Relaxed point defects in ZrTa4C5 (I4/m)

Each is one defect in a periodic cell, named by the atoms that it adds and removes. Nearby atoms may have rearranged, and its site needn't be the most stable one. Unless it was free, the lattice is the bulk crystal's, which may come from another functional.

One interstitial H atom (C10HTa8Zr2), relaxed in r2SCAN with the lattice free:
21
Lattice="3.5713 -3.5951 2.2871 3.5724 3.5854 2.2699 0.0208 -0.0217 9.0811" pbc="T T T"
C 2.845 -1.412 2.262
Ta 2.158 0.681 2.458
Ta 2.881 -1.472 4.517
C 4.934 -0.757 4.531
Zr 7.051 -0.081 4.52
C 2.167 0.705 4.552
Ta 4.274 1.455 4.553
Ta 2.121 0.695 6.706
C 2.849 -1.403 6.814
C 7.139 -0.018 6.814
C 4.275 1.375 6.807
Ta 4.953 -0.736 6.875
C 2.229 0.668 9.021
Ta 2.861 -1.507 9.107
C 4.947 -0.734 9.075
Zr 7.123 -0.021 9.088
Ta 4.309 1.459 9.053
H 1.444 1.102 9.695
Ta 4.962 -0.605 11.25
C 7.132 -0.035 11.347
C 4.279 1.387 11.34
